Relaxed surfaces of Ta3C (R-3m)

Miller indices refer to the conventional cell with roughly a = 3.1 Å, c = 22.2 Å. A slab's termination, or an adsorbate's site, needn't be the most stable one. Unless it was free, the lattice is the bulk crystal's, which may come from another functional.

A (10-14) slab (4 C and 12 Ta atoms), relaxed in RPBE:
16
Lattice="3.0965 0 0 0 8.2583 0 0 0 22.6583" pbc="T T F"
C 1.548 0.915 7.43
Ta 0 7.666 7.364
Ta 0 2.351 7.983
Ta 1.548 5.13 8.033
Ta 1.548 0.341 9.694
C 0 1.901 10.069
Ta 0 6.046 10.209
Ta 1.548 3.439 10.484
Ta 0 1.336 12.174
Ta 1.548 6.988 12.449
C 1.548 2.874 12.589
Ta 0 4.434 12.965
Ta 0 7.904 14.625
Ta 1.548 2.424 14.676
C 0 3.861 15.228
Ta 1.548 5.367 15.294

A (10-14) slab with H added as an adsorbate (8 C, 1 H and 24 Ta atoms), relaxed in RPBE with the first 16 atoms held:
33
Lattice="6.1929 0 0 0 8.2583 0 0 0 22.6583" pbc="T T F"
Ta 0 7.666 6.114
Ta 3.096 7.666 6.114
C 1.548 0.915 6.18
C 4.645 0.915 6.18
Ta 0 2.351 6.733
Ta 3.096 2.351 6.733
Ta 1.548 5.13 6.783
Ta 4.645 5.13 6.783
Ta 1.548 0.341 8.444
Ta 4.645 0.341 8.444
C 0 1.901 8.819
C 3.096 1.901 8.819
Ta 0 6.046 8.959
Ta 3.096 6.046 8.959
Ta 1.548 3.439 9.234
Ta 4.645 3.439 9.234
Ta 0 1.329 10.912
Ta 3.097 1.326 10.915
Ta 1.545 6.976 11.219
Ta 4.648 6.976 11.219
C 1.549 2.859 11.334
C 4.644 2.86 11.334
Ta 0 4.416 11.724
Ta 3.097 4.416 11.723
Ta 1.549 2.374 13.415
Ta 4.644 2.374 13.415
Ta 0.001 7.884 13.409
Ta 3.096 7.873 13.384
C 0 3.801 13.988
C 3.096 3.802 13.977
Ta 1.562 5.299 14.069
Ta 4.631 5.299 14.069
H 6.192 6.411 14.795

A (10-14) slab with H added as an adsorbate (8 C, 1 H and 24 Ta atoms), relaxed in RPBE with the first 16 atoms held:
33
Lattice="6.1929 0 0 0 8.2583 0 0 0 22.6583" pbc="T T F"
Ta 0 7.666 6.114
Ta 3.096 7.666 6.114
C 1.548 0.915 6.18
C 4.645 0.915 6.18
Ta 0 2.351 6.733
Ta 3.096 2.351 6.733
Ta 1.548 5.13 6.783
Ta 4.645 5.13 6.783
Ta 1.548 0.341 8.444
Ta 4.645 0.341 8.444
C 0 1.901 8.819
C 3.096 1.901 8.819
Ta 0 6.046 8.959
Ta 3.096 6.046 8.959
Ta 1.548 3.439 9.234
Ta 4.645 3.439 9.234
Ta 0.001 1.336 10.928
Ta 3.095 1.336 10.928
Ta 1.548 6.988 11.194
Ta 4.645 6.995 11.201
C 1.548 2.878 11.338
C 4.645 2.873 11.336
Ta 0 4.435 11.705
Ta 3.096 4.435 11.705
Ta 4.645 2.43 13.426
Ta 1.548 2.452 13.429
Ta 0 7.932 13.407
Ta 3.096 7.932 13.407
C 3.098 3.886 13.978
C 6.191 3.886 13.978
Ta 1.548 5.401 14.021
Ta 4.645 5.383 14.025
H 1.548 7.328 14.614

A (10-14) slab with OH added as an adsorbate (8 C, 1 H, 1 O and 24 Ta atoms), relaxed in RPBE with the first 16 atoms held:
34
Lattice="6.1929 0 0 0 8.2583 0 0 0 22.6583" pbc="T T F"
Ta 0 7.666 6.114
Ta 3.096 7.666 6.114
C 1.548 0.915 6.18
C 4.645 0.915 6.18
Ta 0 2.351 6.733
Ta 3.096 2.351 6.733
Ta 1.548 5.13 6.783
Ta 4.645 5.13 6.783
Ta 1.548 0.341 8.444
Ta 4.645 0.341 8.444
C 0 1.901 8.819
C 3.096 1.901 8.819
Ta 0 6.046 8.959
Ta 3.096 6.046 8.959
Ta 1.548 3.439 9.234
Ta 4.645 3.439 9.234
Ta 0 1.321 10.919
Ta 3.096 1.325 10.908
Ta 1.538 6.969 11.22
Ta 4.655 6.969 11.22
C 1.547 2.859 11.335
C 4.645 2.859 11.335
Ta 0 4.421 11.728
Ta 3.096 4.409 11.712
Ta 3.096 7.903 13.333
Ta 1.544 2.373 13.413
Ta 4.648 2.372 13.412
Ta 6.192 7.944 13.459
C 3.096 3.793 13.981
C 6.192 3.798 13.963
Ta 1.581 5.299 14.083
Ta 4.61 5.299 14.084
O 6.192 6.503 15.144
H 0 6.866 16.043

A (10-14) slab with OH added as an adsorbate (8 C, 1 H, 1 O and 24 Ta atoms), relaxed in RPBE with the first 16 atoms held:
34
Lattice="6.1929 0 0 0 8.2583 0 0 0 22.6583" pbc="T T F"
Ta 0 7.666 6.114
Ta 3.096 7.666 6.114
C 1.548 0.915 6.18
C 4.645 0.915 6.18
Ta 0 2.351 6.733
Ta 3.096 2.351 6.733
Ta 1.548 5.13 6.783
Ta 4.645 5.13 6.783
Ta 1.548 0.341 8.444
Ta 4.645 0.341 8.444
C 0 1.901 8.819
C 3.096 1.901 8.819
Ta 0 6.046 8.959
Ta 3.096 6.046 8.959
Ta 1.548 3.439 9.234
Ta 4.645 3.439 9.234
Ta 0.006 1.335 10.925
Ta 3.091 1.335 10.925
Ta 4.644 7.018 11.191
C 1.548 2.88 11.323
C 4.645 2.87 11.335
Ta 1.548 6.994 11.265
Ta 3.1 4.437 11.688
Ta 6.189 4.437 11.688
Ta 4.645 2.41 13.43
Ta 1.548 2.49 13.4
Ta 3.176 7.945 13.466
Ta 6.112 7.945 13.466
Ta 4.645 5.391 13.931
C 0.004 3.895 13.966
C 3.092 3.895 13.966
Ta 1.548 5.415 14.092
O 1.547 7.43 14.942
H 1.549 7.73 15.865

A (10-14) slab with OH added as an adsorbate (8 C, 1 H, 1 O and 24 Ta atoms), relaxed in RPBE with the first 16 atoms held:
34
Lattice="6.1929 0 0 0 8.2583 0 0 0 22.6583" pbc="T T F"
Ta 0 7.666 6.114
Ta 3.096 7.666 6.114
C 1.548 0.915 6.18
C 4.645 0.915 6.18
Ta 0 2.351 6.733
Ta 3.096 2.351 6.733
Ta 1.548 5.13 6.783
Ta 4.645 5.13 6.783
Ta 1.548 0.341 8.444
Ta 4.645 0.341 8.444
C 0 1.901 8.819
C 3.096 1.901 8.819
Ta 0 6.046 8.959
Ta 3.096 6.046 8.959
Ta 1.548 3.439 9.234
Ta 4.645 3.439 9.234
Ta 0.005 1.343 10.93
Ta 3.092 1.343 10.93
Ta 1.55 6.968 11.244
Ta 4.645 6.998 11.183
C 1.549 2.885 11.337
C 4.645 2.893 11.345
Ta 0.005 4.45 11.71
Ta 3.093 4.45 11.711
Ta 4.645 2.444 13.434
Ta 1.549 2.473 13.414
Ta 3.126 7.925 13.354
Ta 6.169 7.926 13.353
C 0.006 3.887 13.958
C 3.093 3.886 13.957
Ta 4.646 5.386 13.956
Ta 1.55 5.369 14.406
O 1.558 5.69 16.296
H 1.567 6.473 16.86

A (0001) slab (1 C and 3 Ta atoms), relaxed in RPBE with the first atom held:
4
Lattice="3.0965 0 0 -1.5482 2.6816 0 0 0 19.8981" pbc="T T F"
Ta 0 1.788 9.896
Ta 0 0 7.432
C 1.548 0.894 11.154
Ta 0 0 12.395

A (0001) slab with H added as an adsorbate (3 C, 1 H and 9 Ta atoms), relaxed in RPBE with the first 6 atoms held:
13
Lattice="0 5.3632 0 -4.6447 2.6816 0 0 0 19.8981" pbc="T T F"
Ta 0 0 6.182
Ta -1.548 2.682 6.182
Ta -3.096 5.363 6.182
Ta -3.096 1.788 8.646
Ta 0 1.788 8.646
Ta -1.548 4.469 8.646
C -3.084 3.583 9.903
C -0.013 3.583 9.903
C -1.548 6.242 9.903
Ta -4.639 2.685 11.147
Ta -1.548 2.675 11.147
Ta -3.102 5.367 11.146
H -1.549 4.47 12.162

A (0001) slab with H added as an adsorbate (3 C, 1 H and 9 Ta atoms), relaxed in RPBE with the first 6 atoms held:
13
Lattice="0 5.3632 0 -4.6447 2.6816 0 0 0 19.8981" pbc="T T F"
Ta 0 0 6.253
Ta -1.548 2.682 6.253
Ta -3.096 5.363 6.253
C -1.548 0.894 7.494
C -3.096 3.575 7.494
C 0 3.575 7.494
Ta 0 1.788 8.743
Ta -3.096 1.788 8.756
Ta -1.548 4.469 8.756
Ta 0 0.024 11.222
Ta -1.527 2.67 11.222
Ta -3.117 5.351 11.222
H 0 1.788 12.276

A (0001) slab with H added as an adsorbate (3 C, 1 H and 9 Ta atoms), relaxed in RPBE with the first 6 atoms held:
13
Lattice="0 5.3632 0 -4.6447 2.6816 0 0 0 19.8981" pbc="T T F"
Ta 0 0 6.253
Ta -1.548 2.682 6.253
Ta -3.096 5.363 6.253
C -1.548 0.894 7.494
C -3.096 3.575 7.494
C 0 3.575 7.494
Ta -3.095 1.787 8.751
Ta -0.001 1.787 8.751
Ta -1.548 4.471 8.751
Ta -4.617 2.665 11.216
Ta -1.548 2.714 11.216
Ta -3.124 5.347 11.216
H -1.548 0.894 12.122

A (0001) slab with OH added as an adsorbate (3 C, 1 H, 1 O and 9 Ta atoms), relaxed in RPBE with the first 6 atoms held:
14
Lattice="0 5.3632 0 -4.6447 2.6816 0 0 0 19.8981" pbc="T T F"
Ta 0 0 6.253
Ta -1.548 2.682 6.253
Ta -3.096 5.363 6.253
C -1.548 0.894 7.494
C -3.096 3.575 7.494
C 0 3.575 7.494
Ta -3.092 1.785 8.751
Ta -0.004 1.785 8.751
Ta -1.548 4.474 8.751
Ta -4.594 2.652 11.198
Ta -1.548 2.741 11.199
Ta -3.148 5.334 11.198
O -1.549 6.256 12.432
H -1.549 6.256 13.403

A (0001) slab with OH added as an adsorbate (3 C, 1 H, 1 O and 9 Ta atoms), relaxed in RPBE with the first 6 atoms held:
14
Lattice="0 5.3632 0 -4.6447 2.6816 0 0 0 19.8981" pbc="T T F"
Ta 0 0 6.253
Ta -1.548 2.682 6.253
Ta -3.096 5.363 6.253
C -1.548 0.894 7.494
C -3.096 3.575 7.494
C 0 3.575 7.494
Ta -3.097 1.788 8.741
Ta 0 1.787 8.741
Ta -1.548 4.47 8.776
Ta -1.548 2.635 11.214
Ta -4.604 2.705 11.216
Ta -3.137 5.386 11.216
O -1.549 4.467 12.476
H -1.549 4.466 13.449

A (0001) slab (3 C and 9 Ta atoms), relaxed in RPBE with the first 6 atoms held:
12
Lattice="0 5.3632 0 -4.6447 2.6816 0 0 0 19.8981" pbc="T T F"
Ta 0 0 6.253
Ta -1.548 2.682 6.253
Ta -3.096 5.363 6.253
C -1.548 0.894 7.494
C -3.096 3.575 7.494
C 0 3.575 7.494
Ta -3.098 1.789 8.751
Ta -4.643 4.47 8.751
Ta -1.548 4.468 8.751
Ta -4.586 2.648 11.215
Ta -1.548 2.75 11.216
Ta -3.156 5.329 11.215

A (1 0 -1 10) slab (5 C and 15 Ta atoms), relaxed in RPBE:
20
Lattice="3.0965 0 0 0 11.6325 0 0 0 22.5813" pbc="T T F"
Ta 0 3.094 7.523
C 1.548 1.577 7.699
Ta 0 0.157 8.241
Ta 0 7.811 8.193
Ta 1.548 5.321 9.125
C 0 3.754 9.51
Ta 1.548 9.672 9.638
Ta 1.548 2.223 9.92
Ta 0 7.34 10.974
Ta 0 0 11.291
C 1.548 5.816 11.291
Ta 0 4.292 11.607
Ta 1.548 9.409 12.661
Ta 1.548 1.96 12.944
C 0 7.879 13.072
Ta 1.548 6.311 13.456
Ta 0 11.476 14.34
Ta 0 3.822 14.388
C 1.548 10.056 14.882
Ta 0 8.538 15.058

A (1 0 -1 10) slab with H added as an adsorbate (10 C, 1 H and 30 Ta atoms), relaxed in RPBE with the first 24 atoms held:
41
Lattice="6.1929 0 0 0 11.6325 0 0 0 22.5813" pbc="T T F"
Ta 0 3.094 6.273
Ta 3.096 3.094 6.273
C 1.548 1.577 6.449
C 4.645 1.577 6.449
Ta 0 7.811 6.943
Ta 3.096 7.811 6.943
Ta 0 0.157 6.991
Ta 3.096 0.157 6.991
Ta 1.548 5.321 7.875
Ta 4.645 5.321 7.875
C 0 3.754 8.26
C 3.096 3.754 8.26
Ta 1.548 9.672 8.388
Ta 4.645 9.672 8.388
Ta 1.548 2.223 8.67
Ta 4.645 2.223 8.67
Ta 0 7.34 9.724
Ta 3.096 7.34 9.724
Ta 0 0 10.041
Ta 3.096 0 10.041
C 1.548 5.816 10.041
C 4.645 5.816 10.041
Ta 0 4.292 10.357
Ta 3.096 4.292 10.357
Ta 1.548 9.407 11.407
Ta 4.645 9.408 11.424
Ta 1.548 1.965 11.682
Ta 4.645 1.96 11.679
C 0.004 7.875 11.826
C 3.092 7.875 11.826
Ta 1.548 6.304 12.21
Ta 4.645 6.315 12.207
Ta 3.105 3.799 13.13
Ta 6.184 3.799 13.13
Ta 3.098 11.484 13.086
Ta 6.191 11.484 13.086
C 1.548 10.072 13.626
C 4.645 10.096 13.654
Ta 3.111 8.567 13.811
Ta 6.179 8.567 13.811
H 1.548 7.313 14.177

A (1 0 -1 10) slab with H added as an adsorbate (10 C, 1 H and 30 Ta atoms), relaxed in RPBE with the first 24 atoms held:
41
Lattice="6.1929 0 0 0 11.6325 0 0 0 22.5813" pbc="T T F"
Ta 0 3.094 6.273
Ta 3.096 3.094 6.273
C 1.548 1.577 6.449
C 4.645 1.577 6.449
Ta 0 7.811 6.943
Ta 3.096 7.811 6.943
Ta 0 0.157 6.991
Ta 3.096 0.157 6.991
Ta 1.548 5.321 7.875
Ta 4.645 5.321 7.875
C 0 3.754 8.26
C 3.096 3.754 8.26
Ta 1.548 9.672 8.388
Ta 4.645 9.672 8.388
Ta 1.548 2.223 8.67
Ta 4.645 2.223 8.67
Ta 0 7.34 9.724
Ta 3.096 7.34 9.724
Ta 0 0 10.041
Ta 3.096 0 10.041
C 1.548 5.816 10.041
C 4.645 5.816 10.041
Ta 0 4.292 10.357
Ta 3.096 4.292 10.357
Ta 1.548 9.412 11.405
Ta 4.645 9.406 11.406
Ta 1.548 1.942 11.679
Ta 4.644 2 11.735
C 3.099 7.88 11.823
C 6.19 7.88 11.823
Ta 1.548 6.312 12.193
Ta 4.645 6.299 12.208
Ta 3.103 11.467 13.076
Ta 6.186 11.467 13.076
Ta 0.124 3.88 13.207
Ta 2.971 3.881 13.208
C 4.644 10.046 13.631
C 1.548 10.053 13.63
Ta 3.098 8.536 13.806
Ta 6.191 8.536 13.806
H 1.547 3.664 14.521

A (1 0 -1 10) slab with OH added as an adsorbate (10 C, 1 H, 1 O and 30 Ta atoms), relaxed in RPBE with the first 24 atoms held:
42
Lattice="6.1929 0 0 0 11.6325 0 0 0 22.5813" pbc="T T F"
Ta 0 3.094 6.273
Ta 3.096 3.094 6.273
C 1.548 1.577 6.449
C 4.645 1.577 6.449
Ta 0 7.811 6.943
Ta 3.096 7.811 6.943
Ta 0 0.157 6.991
Ta 3.096 0.157 6.991
Ta 1.548 5.321 7.875
Ta 4.645 5.321 7.875
C 0 3.754 8.26
C 3.096 3.754 8.26
Ta 1.548 9.672 8.388
Ta 4.645 9.672 8.388
Ta 1.548 2.223 8.67
Ta 4.645 2.223 8.67
Ta 0 7.34 9.724
Ta 3.096 7.34 9.724
Ta 0 0 10.041
Ta 3.096 0 10.041
C 1.548 5.816 10.041
C 4.645 5.816 10.041
Ta 0 4.292 10.357
Ta 3.096 4.292 10.357
Ta 1.548 9.408 11.4
Ta 4.645 9.406 11.404
Ta 1.548 1.962 11.681
Ta 4.645 2.019 11.765
C 3.1 7.878 11.819
C 6.19 7.878 11.819
Ta 1.548 6.308 12.189
Ta 4.645 6.3 12.21
Ta 3.099 11.462 13.065
Ta 6.19 11.462 13.065
Ta 0.088 3.908 13.24
Ta 3.008 3.908 13.24
C 1.548 10.049 13.624
C 4.645 10.046 13.629
Ta 0 8.533 13.802
Ta 3.097 8.533 13.802
O 1.548 3.574 14.811
H 1.548 2.626 15.048

A (1 0 -1 10) slab with OH added as an adsorbate (10 C, 1 H, 1 O and 30 Ta atoms), relaxed in RPBE with the first 24 atoms held:
42
Lattice="6.1929 0 0 0 11.6325 0 0 0 22.5813" pbc="T T F"
Ta 0 3.094 6.273
Ta 3.096 3.094 6.273
C 1.548 1.577 6.449
C 4.645 1.577 6.449
Ta 0 7.811 6.943
Ta 3.096 7.811 6.943
Ta 0 0.157 6.991
Ta 3.096 0.157 6.991
Ta 1.548 5.321 7.875
Ta 4.645 5.321 7.875
C 0 3.754 8.26
C 3.096 3.754 8.26
Ta 1.548 9.672 8.388
Ta 4.645 9.672 8.388
Ta 1.548 2.223 8.67
Ta 4.645 2.223 8.67
Ta 0 7.34 9.724
Ta 3.096 7.34 9.724
Ta 0 0 10.041
Ta 3.096 0 10.041
C 1.548 5.816 10.041
C 4.645 5.816 10.041
Ta 0 4.292 10.357
Ta 3.096 4.292 10.357
Ta 1.547 9.417 11.418
Ta 4.644 9.407 11.411
Ta 1.546 1.902 11.658
Ta 4.643 1.978 11.699
C 3.099 7.886 11.818
C 6.19 7.886 11.819
Ta 1.548 6.315 12.204
Ta 4.644 6.345 12.205
Ta 3.1 11.485 13.09
Ta 6.187 11.485 13.09
Ta 0.09 3.786 13.162
Ta 3.002 3.788 13.161
C 1.547 10.078 13.646
C 4.644 10.066 13.627
Ta 3.097 8.556 13.812
Ta 6.191 8.557 13.812
O 4.643 4.779 14.177
H 4.643 5.64 14.678

A (1 0 -1 10) slab with OH added as an adsorbate (10 C, 1 H, 1 O and 30 Ta atoms), relaxed in RPBE with the first 24 atoms held:
42
Lattice="6.1929 0 0 0 11.6325 0 0 0 22.5813" pbc="T T F"
Ta 0 3.094 6.273
Ta 3.096 3.094 6.273
C 1.548 1.577 6.449
C 4.645 1.577 6.449
Ta 0 7.811 6.943
Ta 3.096 7.811 6.943
Ta 0 0.157 6.991
Ta 3.096 0.157 6.991
Ta 1.548 5.321 7.875
Ta 4.645 5.321 7.875
C 0 3.754 8.26
C 3.096 3.754 8.26
Ta 1.548 9.672 8.388
Ta 4.645 9.672 8.388
Ta 1.548 2.223 8.67
Ta 4.645 2.223 8.67
Ta 0 7.34 9.724
Ta 3.096 7.34 9.724
Ta 0 0 10.041
Ta 3.096 0 10.041
C 1.548 5.816 10.041
C 4.645 5.816 10.041
Ta 0 4.292 10.357
Ta 3.096 4.292 10.357
Ta 1.551 9.405 11.399
Ta 4.647 9.405 11.4
Ta 1.526 2.006 11.73
Ta 4.68 2.004 11.728
C 0.002 7.882 11.821
C 3.098 7.879 11.82
Ta 1.545 6.313 12.198
Ta 4.652 6.314 12.197
Ta 3.101 11.487 13.039
Ta 3.103 3.875 13.135
Ta 0.005 11.47 13.065
Ta 6.191 3.88 13.384
C 1.554 10.057 13.616
C 4.647 10.057 13.617
Ta 0.003 8.544 13.805
Ta 3.1 8.544 13.801
O 6.125 3.659 15.311
H 6.092 2.845 15.832

A (0001) slab with CO added as an adsorbate (4 C, 1 O and 9 Ta atoms), relaxed in RPBE with the first 6 atoms held:
14
Lattice="0 5.3632 0 -4.6447 2.6816 0 0 0 19.8981" pbc="T T F"
Ta 0 0 6.253
Ta -1.548 2.682 6.253
Ta -3.096 5.363 6.253
C -1.548 0.894 7.494
C -3.096 3.575 7.494
C 0 3.575 7.494
Ta -4.643 4.466 8.74
Ta -1.545 4.47 8.74
Ta -3.091 1.784 8.779
Ta -1.487 2.714 11.154
Ta -3.094 5.294 11.154
Ta -4.642 2.68 11.378
C -1.507 0.87 12.391
O -2.681 1.548 12.669

A (0001) slab with CO added as an adsorbate (4 C, 1 O and 9 Ta atoms), relaxed in RPBE with the first 6 atoms held:
14
Lattice="0 5.3632 0 -4.6447 2.6816 0 0 0 19.8981" pbc="T T F"
Ta 0 0 6.253
Ta -1.548 2.682 6.253
Ta -3.096 5.363 6.253
C -1.548 0.894 7.494
C -3.096 3.575 7.494
C 0 3.575 7.494
Ta -4.639 4.479 8.747
Ta -1.554 4.479 8.748
Ta -3.096 1.798 8.76
Ta -1.449 2.583 11.153
Ta -0.098 5.265 11.153
Ta -3.096 5.334 11.462
C -3.096 7.103 12.427
O -3.096 3.129 12.554
